Relaxed surfaces of Cs3SbS4 (Pnma)

Miller indices refer to the conventional cell with roughly a = 10.0 Å, b = 11.7 Å, c = 9.9 Å. A slab's termination, or an adsorbate's site, needn't be the most stable one. Unless it was free, the lattice is the bulk crystal's, which may come from another functional.

A (011) slab (24 Cs, 32 S and 8 Sb atoms), relaxed in r2SCAN+rVV10 with the first 28 atoms held:
64
Lattice="9.8855 0 0 0 15.2972 0 0 0 31.5714" pbc="T T F"
Cs 6.428 0.651 13.222
Cs 8.4 8.3 13.222
S 0.079 0.562 13.326
S 4.864 8.211 13.326
Cs 5.398 4.558 13.842
Cs 9.43 12.206 13.842
Sb 2.716 7.585 14.052
Sb 2.227 15.233 14.052
Cs 0.456 3.942 14.557
Cs 4.487 11.59 14.557
S 3.354 1.823 14.84
S 1.588 9.472 14.84
S 2.94 6.064 15.817
S 7.883 6.119 15.754
S 2.002 13.713 15.817
S 6.945 13.767 15.754
S 6.531 2.711 16.732
S 8.297 10.36 16.732
Cs 9.43 0.593 17.015
Cs 5.398 8.242 17.015
Sb 7.659 4.598 17.519
Sb 7.169 12.247 17.519
Cs 0.456 7.626 17.73
Cs 4.487 15.274 17.73
S 9.806 3.973 18.246
S 5.022 11.621 18.246
Cs 3.457 3.883 18.35
Cs 1.486 11.532 18.35
S 7.02 4.782 8.113
S 7.808 12.431 8.113
Cs 9.234 7.22 9.268
Cs 5.594 14.869 9.268
S 8.393 1.511 9.77
S 6.435 9.16 9.77
Sb 7.177 3.489 10.012
Sb 7.651 11.138 10.012
Cs 4.669 6.394 10.2
Cs 0.274 14.042 10.2
S 5.01 2.867 10.754
S 9.818 10.516 10.754
Cs 1.469 2.931 11.023
Cs 3.474 10.579 11.023
S 8.218 4.778 11.7
S 6.61 12.427 11.7
S 1.618 6.538 12.256
S 3.325 14.186 12.256
S 6.561 5.646 19.315
S 8.267 13.294 19.315
S 3.275 7.405 19.871
S 1.667 15.054 19.871
Cs 8.417 1.604 20.548
Cs 6.411 9.252 20.548
S 4.875 1.667 20.817
S 0.068 9.316 20.817
Cs 9.612 5.79 21.371
Cs 5.216 13.438 21.371
Sb 2.708 1.045 21.559
Sb 2.235 8.694 21.559
S 1.492 3.023 21.801
S 3.45 10.672 21.801
Cs 4.291 4.963 22.304
Cs 0.652 12.612 22.304
S 2.077 7.401 23.458
S 2.866 15.05 23.458

A (001) slab (24 Cs, 32 S and 8 Sb atoms), relaxed in r2SCAN+rVV10:
64
Lattice="9.8855 0 0 0 11.5907 0 0 0 36.4293" pbc="T T F"
S 6.844 8.693 8.109
Cs 4.64 6.087 8.773
Cs 4.64 11.299 8.773
Cs 8.637 2.898 9.97
S 5.031 2.898 10.083
S 1.715 0.948 10.295
S 1.715 4.847 10.295
Sb 7.049 8.693 10.422
Sb 2.829 2.898 10.944
S 8.125 6.761 11.19
S 8.125 10.625 11.19
S 4.842 8.693 11.322
Cs 1.248 8.693 11.472
Cs 5.362 0.439 12.84
Cs 5.362 5.356 12.84
S 7.849 2.898 13.205
S 2.948 2.898 13.282
Cs 0.456 0.461 13.677
Cs 0.456 5.334 13.677
Cs 6.43 8.693 14.75
S 0.099 8.693 14.937
S 3.348 6.742 15.342
S 3.348 10.644 15.342
Sb 7.661 2.898 15.536
Sb 2.224 8.693 15.953
S 6.539 0.958 16.188
S 6.539 4.837 16.188
S 9.823 2.898 16.457
Cs 3.455 2.898 16.637
Cs 9.429 6.268 17.723
Cs 9.429 11.118 17.723
S 6.918 8.693 18.147
S 1.975 8.693 18.282
Cs 4.486 6.268 18.706
Cs 4.486 11.118 18.706
Cs 8.398 2.898 19.793
S 4.881 2.898 19.972
S 1.596 0.958 20.241
S 1.596 4.837 20.241
Sb 7.167 8.693 20.476
Sb 2.719 2.898 20.893
S 8.291 6.742 21.087
S 8.291 10.644 21.087
S 5.042 8.693 21.492
Cs 1.487 8.693 21.68
Cs 5.399 0.461 22.753
Cs 5.399 5.334 22.753
S 7.891 2.898 23.147
S 2.906 2.898 23.224
Cs 0.419 0.439 23.59
Cs 0.419 5.356 23.59
Cs 6.191 8.693 24.957
S 9.784 8.693 25.107
S 3.182 6.761 25.239
S 3.182 10.625 25.239
Sb 7.772 2.898 25.486
Sb 2.106 8.693 26.007
S 6.657 0.948 26.134
S 6.657 4.847 26.134
S 0.088 2.898 26.347
Cs 3.694 2.898 26.459
Cs 9.583 6.087 27.656
Cs 9.583 11.299 27.656
S 1.901 8.693 28.32

A (111) slab (24 Cs, 32 S and 8 Sb atoms), relaxed in r2SCAN+rVV10 with the first 22 atoms held:
64
Lattice="14.0493 0 0 -6.9557 13.553 0 0 0 28.2653" pbc="T T F"
S 0.409 9.053 12.131
S 6.562 2.131 12.371
S 9.62 4.377 12.416
S 1.988 4.065 12.93
Cs -1.186 5.765 12.866
S -3.281 8.562 12.941
Cs -5.335 11.399 12.95
Cs 1.048 12.533 12.88
Cs 12.11 1.75 12.999
S 6.366 8.505 13.035
Cs 3.823 1.102 14.068
Cs 2.995 7.801 14.197
S 0.452 0.398 15.231
S 10.099 0.341 15.324
S 4.83 4.838 15.335
Cs 8.757 7.153 15.266
Cs 5.197 11.057 15.315
Cs 8.004 3.138 15.4
Cs -1.186 9.923 15.386
S 11.248 4.526 15.849
S 0.256 6.772 15.894
S -0.547 13.403 16.135
Cs -4.068 11.593 8.728
S 3.036 3.978 9.244
S 7.519 3.998 9.232
S -2.059 8.798 9.255
Cs 12.826 0.158 9.398
Cs 5.219 1.403 9.353
Cs 0.885 6.665 9.413
Cs 1.874 10.991 9.572
S 7.174 10.282 9.716
S -0.617 3.497 10.199
S 3.906 8.275 10.153
Cs 8.865 7.096 10.288
S 9.594 0.958 10.484
Sb 1.596 3.07 10.832
S 1.945 0.733 10.929
Sb 8.393 2.895 11.078
Sb 5.465 9.651 11.192
Sb -1.776 9.558 11.447
S -2.076 11.888 11.485
Cs 5.169 5.302 11.742
S 4.433 11.637 11.91
S -4.571 10.819 16.355
Cs 1.649 3.601 16.523
S 1.938 10.568 16.78
Sb 1.638 12.898 16.818
Sb -5.603 12.805 17.073
Sb -1.575 6.008 17.188
S 4.872 8.17 17.336
Sb 5.222 5.833 17.433
S -2.776 7.945 17.781
Cs 12.002 1.807 17.978
S 2.912 0.628 18.112
S 7.435 5.406 18.066
S 6.737 12.174 18.55
Cs -2.011 11.465 18.693
Cs 5.933 2.238 18.852
Cs 1.599 7.5 18.912
Cs 8.041 8.745 18.868
S 8.877 0.105 19.011
S -0.701 4.905 19.033
S 3.782 4.925 19.021
Cs 3.93 10.863 19.538

A (110) slab (24 Cs, 32 S and 8 Sb atoms), relaxed in r2SCAN+rVV10 with the first 28 atoms held:
64
Lattice="9.983 0 0 0 15.2337 0 0 0 31.5286" pbc="T T F"
Cs 9.095 12.791 13.134
Cs 2.968 9.682 13.234
S 5.419 0.249 13.294
S 2.454 13.127 13.527
Sb 4.784 13.272 13.698
Cs 2.024 1.355 13.84
Cs 7.959 2.656 13.928
Sb 5.199 5.973 14.07
S 7.529 6.118 14.241
S 4.564 3.762 14.474
Cs 7.015 9.563 14.533
Cs 0.888 6.454 14.634
S 4.24 7.366 15.704
S 0.427 9.927 15.711
S 5.419 12.525 15.817
S 9.232 15.086 15.825
Cs 5.88 0.765 16.895
Cs 2.024 12.889 16.995
S 9.556 3.457 17.055
S 2.537 1.1 17.288
Sb 0.208 1.246 17.458
Cs 2.968 4.562 17.601
Cs 7.015 5.864 17.689
Sb 9.775 9.18 17.831
S 7.446 9.326 18.001
S 0.427 6.969 18.234
Cs 7.959 12.771 18.294
Cs 4.103 9.661 18.395
S 9.185 8.326 8.439
S 1.566 2.58 8.719
Cs 1.902 6.302 9.389
Cs 6.128 9.709 9.596
S 2.477 9.924 9.7
S 9.135 11.943 9.665
S 7.714 2.914 9.852
Sb 0.142 9.839 9.943
Cs 2.255 13.476 9.941
Cs 7.016 14.68 10.048
Sb 9.96 2.509 10.398
Cs 7.975 6.193 10.869
Cs 4.267 3.16 11.042
S 9.933 0.396 11.424
S 4.553 6.687 11.92
S 0.685 4.11 11.999
S 5.748 11.933 12.035
S 9.638 9.106 12.131
S 4.647 13.346 19.398
S 5.677 3.109 19.53
S 0.756 10.519 19.493
S 9.544 0.532 19.609
S 4.941 6.822 20.105
Cs 9.259 4.059 20.487
Cs 2.983 1.025 20.66
Sb 4.969 4.709 21.131
Cs 2.025 7.772 21.481
Cs 7.246 8.976 21.587
Sb 5.133 12.614 21.586
S 2.722 4.305 21.676
S 7.469 12.528 21.828
S 4.143 10.509 21.863
Cs 1.136 12.743 21.932
Cs 6.894 0.917 22.14
S 6.558 4.638 22.809
S 4.194 14.126 23.09

A (120) slab (36 Cs, 48 S and 12 Sb atoms), relaxed in r2SCAN+rVV10 with the first 52 atoms held:
96
Lattice="9.983 0 0 0 22.918 0 0 0 33.1259" pbc="T T F"
S 2.454 15.985 12.576
Sb 4.784 16.178 12.689
Sb 9.775 5.142 12.937
S 7.446 5.335 13.05
S 4.564 9.416 13.19
Cs 4.103 5.781 13.312
Cs 2.968 12.635 13.43
Cs 7.015 1.962 13.891
S 0.427 3.186 14.044
S 0.751 6.994 14.023
S 9.232 18.59 14.103
S 9.556 22.398 14.083
Cs 2.968 0.704 14.235
Cs 7.015 12.949 14.696
Cs 5.88 19.803 14.814
S 5.419 16.168 14.937
S 2.537 20.249 15.076
Sb 0.208 20.442 15.189
Sb 5.199 9.406 15.437
S 7.529 9.599 15.55
S 0.427 13.68 15.689
Cs 0.888 10.045 15.812
Cs 2.024 16.899 15.93
Cs 7.959 6.226 16.391
S 4.564 7.45 16.543
S 4.24 11.258 16.523
S 5.419 3.744 16.582
S 5.743 22.854 16.603
Cs 2.024 4.968 16.735
Cs 7.959 17.213 17.196
Cs 9.095 1.149 17.314
S 9.556 20.432 17.437
S 2.454 1.595 17.576
Sb 4.784 1.788 17.689
Sb 9.775 13.67 17.937
S 7.446 13.863 18.05
S 4.564 17.944 18.189
Cs 4.103 14.309 18.311
Cs 2.968 21.163 18.43
Cs 7.015 10.49 18.891
S 0.427 11.714 19.043
S 0.751 15.522 19.023
S 9.232 4.2 19.103
S 9.556 8.008 19.082
Cs 2.968 9.232 19.235
Cs 7.015 21.477 19.696
Cs 5.88 5.413 19.814
S 5.419 1.778 19.936
S 2.537 5.859 20.075
Sb 0.208 6.052 20.189
Sb 5.199 17.934 20.436
S 7.529 18.127 20.55
S 9.275 10.026 9.198
S 9.556 13.885 9.283
Cs 2.909 15.011 9.311
S 3.464 22.62 9.276
Cs 6.465 12.043 9.364
S 7.285 0.832 9.824
Cs 7.038 4.205 9.753
S 2.672 11.682 9.988
Sb 0.334 11.876 10.188
Sb 5.1 0.583 10.652
S 0.427 5.181 10.695
Cs 0.972 1.718 10.753
Cs 1.905 8.433 10.932
Cs 8.072 20.57 11.302
S 4.379 2.68 11.493
S 5.597 18.048 11.575
Cs 2.693 19.835 11.609
S 5.659 14.264 11.651
Cs 7.959 8.775 12.244
Cs 8.967 15.486 12.411
S 9.732 11.807 12.475
S 5.317 22.046 12.481
S 4.666 12.066 20.644
Cs 1.016 18.627 20.715
S 0.251 22.305 20.651
Cs 2.024 2.419 20.881
Cs 7.29 14.277 21.517
S 4.324 19.848 21.475
S 5.604 8.514 21.633
S 4.386 16.064 21.551
Cs 1.911 13.543 21.824
Cs 8.078 2.761 22.194
S 9.556 6.013 22.431
Cs 9.011 9.476 22.372
Sb 4.883 10.611 22.474
Sb 9.649 22.237 22.938
S 7.311 22.43 23.138
S 2.698 10.362 23.302
Cs 2.945 6.99 23.373
S 6.519 11.492 23.85
Cs 7.074 19.102 23.815
S 0.427 20.227 23.842
Cs 3.518 22.069 23.762
S 0.708 1.168 23.928

A (210) slab (36 Cs, 48 S and 12 Sb atoms), relaxed in r2SCAN+rVV10 with the first 40 atoms held:
96
Lattice="9.983 0 0 0 25.2012 0 0 0 30.8959" pbc="T T F"
S 0.427 1.685 12.737
S 4.564 14.285 12.737
Cs 2.024 8.601 12.938
Cs 2.968 21.201 12.938
Cs 7.959 9.817 13.411
Cs 7.015 22.417 13.411
S 5.419 4.132 13.613
S 9.556 16.733 13.613
S 4.564 10.709 14.262
S 0.427 23.31 14.262
S 9.232 6.574 14.384
S 5.743 19.175 14.384
Sb 9.775 0.339 14.536
Sb 5.199 12.939 14.536
S 7.446 0.427 14.743
S 7.529 13.027 14.743
Cs 2.024 4.128 14.846
Cs 2.968 16.729 14.846
Cs 4.103 0.63 15.218
Cs 0.888 13.23 15.218
Cs 5.88 7.126 15.678
Cs 9.095 19.726 15.678
Cs 7.959 3.627 16.05
Cs 7.015 16.228 16.05
S 2.537 7.329 16.153
S 2.454 19.929 16.153
Sb 0.208 7.417 16.359
Sb 4.784 20.017 16.359
S 0.751 1.181 16.512
S 4.24 13.782 16.512
S 9.556 9.647 16.634
S 5.419 22.248 16.634
S 4.564 3.623 17.283
S 0.427 16.224 17.283
Cs 2.968 10.54 17.485
Cs 2.024 23.14 17.485
Cs 7.015 11.755 17.957
Cs 7.959 24.356 17.957
S 9.556 6.071 18.159
S 5.419 18.671 18.159
S 1.171 11.704 8.405
S 3.821 24.305 8.405
Cs 6.746 8.042 8.869
Cs 8.229 20.643 8.869
S 5.907 4.63 9.866
S 7.472 11.328 9.869
S 9.067 17.231 9.866
S 7.502 23.928 9.869
Sb 9.774 10.844 10.039
Sb 5.2 23.445 10.039
Cs 3.259 2.119 10.207
S 9.893 8.513 10.243
Cs 1.733 14.719 10.207
S 5.081 21.113 10.243
Cs 4.032 11.204 10.775
Cs 0.959 23.805 10.775
Cs 9.084 5.356 11.34
Cs 5.891 17.956 11.34
S 2.496 5.298 11.506
S 2.496 17.899 11.506
Cs 7.038 1.665 11.573
Cs 7.936 14.266 11.573
Sb 4.809 5.458 11.769
Sb 0.182 18.059 11.769
S 5.424 7.697 12.113
S 0.605 11.815 12.059
S 9.55 20.297 12.113
S 4.387 24.415 12.059
S 4.559 0.059 18.783
S 5.596 8.541 18.837
S 0.433 12.659 18.783
S 9.378 21.142 18.837
Sb 5.174 2.297 19.127
Sb 9.801 14.898 19.127
Cs 2.945 6.09 19.323
Cs 2.047 18.691 19.323
S 7.487 2.457 19.39
S 7.487 15.058 19.39
Cs 0.899 2.4 19.556
Cs 4.092 15 19.556
Cs 9.024 9.152 20.121
Cs 5.951 21.752 20.121
Cs 6.724 5.637 20.689
S 4.902 11.843 20.653
Cs 8.25 18.237 20.689
S 0.09 24.444 20.653
Sb 4.783 9.512 20.857
Sb 0.209 22.112 20.857
S 4.076 3.125 21.03
S 2.481 9.028 21.026
S 0.916 15.726 21.03
S 2.511 21.629 21.026
Cs 1.754 12.314 22.027
Cs 3.237 24.914 22.027
S 6.162 8.652 22.491
S 8.812 21.252 22.491

A (101) slab (24 Cs, 32 S and 8 Sb atoms), relaxed in r2SCAN+rVV10:
64
Lattice="11.5907 0 0 0 14.0493 0 0 0 33.7897" pbc="T T F"
Cs 2.898 11.035 8.507
Cs 2.898 5.174 9.696
S 2.898 13.868 10.068
S 0.991 8.954 10.455
S 4.804 8.954 10.455
S 0.98 2.899 11.366
S 4.815 2.899 11.366
Sb 2.898 1.583 11.608
Sb 2.898 8.769 11.805
Cs 6.247 6.046 11.905
Cs 11.139 6.046 11.905
Cs 0.301 12.359 12.198
Cs 5.494 12.359 12.198
S 2.898 6.656 12.831
S 8.693 13.643 12.946
S 8.693 3.969 13.027
S 2.898 10.392 13.472
S 2.898 0.643 13.765
S 8.693 7.653 13.971
Cs 6.292 1.875 14.45
Cs 11.094 1.875 14.45
Sb 8.693 5.461 14.83
Cs 0.473 8.348 15.149
Cs 5.322 8.348 15.149
Sb 8.693 12.774 15.109
Cs 2.898 4.021 15.247
S 6.735 11.549 15.511
S 10.651 11.549 15.511
S 6.729 5.14 16.057
S 10.657 5.14 16.057
Cs 2.898 12.35 16.415
S 8.693 0.517 16.632
S 2.898 6.852 17.158
Cs 8.693 9.069 17.375
S 0.934 2.229 17.733
S 4.862 2.229 17.733
S 0.94 9.869 18.278
S 4.855 9.869 18.278
Cs 8.693 3.348 18.543
Cs 6.269 13.07 18.64
Cs 11.117 13.07 18.64
Sb 2.898 8.645 18.681
Sb 2.898 1.908 18.96
Cs 0.497 5.495 19.339
Cs 5.298 5.495 19.339
S 2.898 13.766 19.818
S 8.693 6.726 20.025
S 8.693 11.026 20.317
S 2.898 3.4 20.763
S 2.898 7.775 20.844
S 8.693 0.714 20.959
Cs 6.097 9.06 21.591
Cs 11.289 9.06 21.591
Cs 0.452 1.323 21.885
Cs 5.344 1.323 21.885
Sb 8.693 12.65 21.985
Sb 8.693 5.786 22.182
S 6.776 4.471 22.424
S 10.61 4.471 22.424
S 6.787 12.464 23.335
S 10.6 12.464 23.335
S 8.693 7.55 23.721
Cs 8.693 2.195 24.093
Cs 8.693 10.384 25.282

A (021) slab (36 Cs, 48 S and 12 Sb atoms), relaxed in r2SCAN+rVV10 with the first 66 atoms held:
96
Lattice="9.8855 0 0 0 23.0865 0 0 0 35.2074" pbc="T T F"
Sb 7.169 14.68 12.487
Sb 2.716 2.778 12.696
Cs 1.486 13.732 13.038
S 5.022 13.851 12.969
S 3.354 9.577 13.202
Cs 9.43 18.288 13.204
S 6.531 20.381 13.631
Cs 4.487 17.471 13.678
S 7.883 0.835 13.824
S 2.94 0.763 13.866
Cs 9.43 7.213 14.011
S 1.588 4.303 14.058
Cs 4.487 6.396 14.485
S 8.297 15.107 14.487
S 0.079 10.833 14.721
Cs 6.428 10.952 14.652
Sb 7.659 21.906 14.993
Sb 2.227 10.004 15.202
Cs 3.457 20.959 15.544
S 9.806 21.077 15.475
Cs 5.398 2.427 15.71
S 1.588 16.804 15.708
S 8.297 4.521 16.137
Cs 0.456 1.611 16.184
S 6.945 8.061 16.33
S 2.002 7.989 16.372
Cs 5.398 14.439 16.517
S 3.354 11.529 16.564
Cs 0.456 13.623 16.991
S 6.531 22.333 16.993
S 4.864 18.06 17.227
Cs 8.4 18.178 17.158
Sb 7.169 6.046 17.499
Sb 2.716 17.23 17.708
Cs 1.486 5.099 18.05
S 5.022 5.217 17.981
S 3.354 0.943 18.214
Cs 9.43 9.654 18.216
S 6.531 11.748 18.643
Cs 4.487 8.837 18.69
S 7.883 15.288 18.836
S 2.94 15.215 18.878
Cs 9.43 21.666 19.023
S 1.588 18.755 19.07
S 8.297 6.473 19.499
Cs 4.487 20.849 19.497
S 0.079 2.199 19.733
Cs 6.428 2.318 19.664
Sb 7.659 13.273 20.005
Sb 2.227 1.37 20.214
S 9.806 12.443 20.487
Cs 3.457 12.325 20.556
S 1.588 8.17 20.72
Cs 5.398 16.88 20.722
S 8.297 18.974 21.149
Cs 0.456 16.064 21.196
S 6.945 22.514 21.342
S 2.002 22.442 21.384
Cs 5.398 5.805 21.529
S 3.354 2.895 21.576
Cs 0.456 4.989 22.003
S 6.531 13.7 22.005
S 4.864 9.426 22.239
Cs 8.4 9.544 22.17
Sb 7.169 20.499 22.511
Sb 2.716 8.597 22.72
S 3.586 18.165 8.335
Cs 9.393 15.946 9.066
Cs 4.486 14.937 9.629
S 0.104 19.39 9.719
Cs 6.366 19.603 9.914
Sb 2.271 18.62 10.189
S 1.518 2.345 10.761
S 8.337 13.262 11.076
S 1.99 16.57 11.334
S 6.901 16.713 11.293
Cs 5.258 0.077 11.556
S 3.339 20.109 11.666
Cs 0.562 22.245 11.884
S 4.913 3.523 12.3
Cs 8.516 3.648 12.275
Cs 1.37 19.629 22.933
S 4.973 19.754 22.907
Cs 9.324 1.031 23.323
S 6.547 3.167 23.541
Cs 4.627 0.113 23.651
S 2.985 6.564 23.914
S 7.895 6.707 23.873
S 1.549 10.015 24.132
S 8.368 20.932 24.447
Sb 7.615 4.657 25.019
Cs 3.519 3.673 25.293
S 9.782 3.886 25.488
Cs 5.399 8.34 25.578
Cs 0.492 7.331 26.142
S 6.299 5.112 26.872

A (100) slab (24 Cs, 32 S and 8 Sb atoms), relaxed in r2SCAN+rVV10:
64
Lattice="9.983 0 0 0 11.5907 0 0 0 35.9925" pbc="T T F"
S 6.203 2.898 8.222
Cs 6.903 6.223 8.606
Cs 6.903 11.163 8.606
S 0.255 6.709 9.688
S 0.255 10.677 9.688
S 2.663 2.898 9.824
Cs 9.335 2.898 9.833
Sb 4.947 2.898 10.208
Sb 9.633 8.693 10.747
S 7.278 8.693 10.994
S 5.515 0.975 11.444
S 5.515 4.82 11.444
Cs 4.005 8.693 11.734
Cs 2.083 0.541 12.433
Cs 2.083 5.254 12.433
S 0.635 8.693 12.893
S 9.241 2.898 13.166
Cs 7.965 6.27 13.5
Cs 7.965 11.116 13.5
Cs 5.886 2.898 14.506
S 4.525 6.752 14.648
S 4.525 10.634 14.648
S 2.551 2.898 15.029
Sb 0.23 2.898 15.306
Sb 5.175 8.693 15.778
S 7.504 8.693 15.987
S 9.57 0.958 16.432
S 9.57 4.838 16.432
Cs 0.885 8.693 16.462
Cs 2.968 0.47 17.539
Cs 2.968 5.325 17.539
S 4.225 8.693 17.927
S 5.758 2.898 18.066
Cs 7.015 6.265 18.454
Cs 7.015 11.121 18.454
Cs 9.098 2.898 19.531
S 0.413 6.753 19.56
S 0.413 10.633 19.56
S 2.479 2.898 20.005
Sb 4.808 2.898 20.214
Sb 9.753 8.693 20.686
S 7.432 8.693 20.964
S 5.458 0.956 21.344
S 5.458 4.839 21.344
Cs 4.097 8.693 21.487
Cs 2.018 0.475 22.492
Cs 2.018 5.32 22.492
S 0.742 8.693 22.827
S 9.348 2.898 23.1
Cs 7.9 6.337 23.559
Cs 7.9 11.049 23.559
Cs 5.978 2.898 24.258
S 4.468 6.77 24.548
S 4.468 10.616 24.548
S 2.705 2.898 24.998
Sb 0.35 2.898 25.245
Sb 5.036 8.693 25.785
Cs 0.648 8.693 26.159
S 7.32 8.693 26.169
S 9.728 0.914 26.305
S 9.728 4.881 26.305
Cs 3.08 0.428 27.387
Cs 3.08 5.367 27.387
S 3.78 8.693 27.771
